Relaxed surfaces of Zr7Te (Fm-3m)

Miller indices refer to the conventional cell with roughly a = 9.0 Å. A slab's termination, or an adsorbate's site, needn't be the most stable one. Unless it was free, the lattice is the bulk crystal's, which may come from another functional.

A (100) slab with Te2Zr4 beyond the crystal's formula (Te4Zr18), relaxed in r2SCAN:
22
Lattice="6.3494 0 0 0 6.3494 0 0 0 28.469" pbc="T T F"
Te 0 0 7.859
Zr 1.581 1.581 9.881
Zr 4.769 1.581 9.881
Zr 1.581 4.769 9.881
Zr 4.769 4.769 9.881
Zr 0 0 12
Zr 3.175 0 12.01
Zr 0 3.175 12.01
Te 3.175 3.175 12.022
Zr 1.587 1.587 14.235
Zr 4.762 1.587 14.235
Zr 1.587 4.762 14.235
Zr 4.762 4.762 14.235
Te 0 0 16.447
Zr 3.175 0 16.459
Zr 0 3.175 16.459
Zr 3.175 3.175 16.469
Zr 1.594 1.594 18.588
Zr 4.755 1.594 18.588
Zr 1.594 4.755 18.588
Zr 4.755 4.755 18.588
Te 3.175 3.175 20.61

A (100) slab with Te4Zr6 beyond the crystal's formula (Te8Zr34), relaxed in r2SCAN:
42
Lattice="8.9793 0 0 0 8.9793 0 0 0 32.9587" pbc="T T F"
Te 5.969 4.49 9.692
Zr 6.669 2.467 11.898
Zr 6.669 6.513 11.898
Te 4.481 0 12.044
Zr 4.362 4.49 12.005
Zr 8.904 0 12.086
Zr 2.136 2.16 12.102
Zr 2.136 6.819 12.102
Te 0.01 4.49 12.191
Zr 6.697 0 14.12
Zr 2.175 0 14.242
Zr 4.416 2.239 14.185
Zr 8.875 2.199 14.233
Zr 6.612 4.49 14.225
Zr 4.416 6.74 14.185
Zr 8.875 6.781 14.233
Zr 2.199 4.49 14.268
Zr 4.448 0 16.479
Te 8.894 0 16.479
Zr 2.174 2.238 16.479
Zr 6.636 2.193 16.479
Te 4.428 4.49 16.479
Zr 8.909 4.49 16.479
Zr 2.174 6.741 16.479
Zr 6.636 6.786 16.479
Zr 2.175 0 18.716
Zr 8.875 2.199 18.725
Zr 2.199 4.49 18.691
Zr 6.612 4.49 18.734
Zr 8.875 6.781 18.725
Zr 6.697 0 18.838
Zr 4.416 2.239 18.774
Zr 4.416 6.74 18.774
Te 0.01 4.49 20.768
Te 4.481 0 20.915
Zr 8.904 0 20.873
Zr 2.136 2.16 20.857
Zr 2.136 6.819 20.857
Zr 4.362 4.49 20.954
Zr 6.669 2.467 21.06
Zr 6.669 6.513 21.06
Te 5.969 4.49 23.267

A (100) slab with TeZr3 beyond the crystal's formula (Te3Zr17), relaxed in r2SCAN:
20
Lattice="6.3494 0 0 0 6.3494 0 0 0 23.9793" pbc="T T F"
Zr 3.175 0 7.533
Zr 0 3.175 7.533
Zr 0 0 7.593
Te 3.175 3.175 7.572
Zr 1.573 1.573 9.691
Zr 4.777 1.573 9.691
Zr 1.573 4.777 9.691
Zr 4.777 4.777 9.691
Te 0 0 11.99
Zr 3.175 0 11.99
Zr 0 3.175 11.99
Zr 3.175 3.175 11.99
Zr 1.573 1.573 14.288
Zr 4.777 1.573 14.288
Zr 1.573 4.777 14.288
Zr 4.777 4.777 14.288
Zr 0 0 16.386
Zr 3.175 0 16.446
Zr 0 3.175 16.446
Te 3.175 3.175 16.408
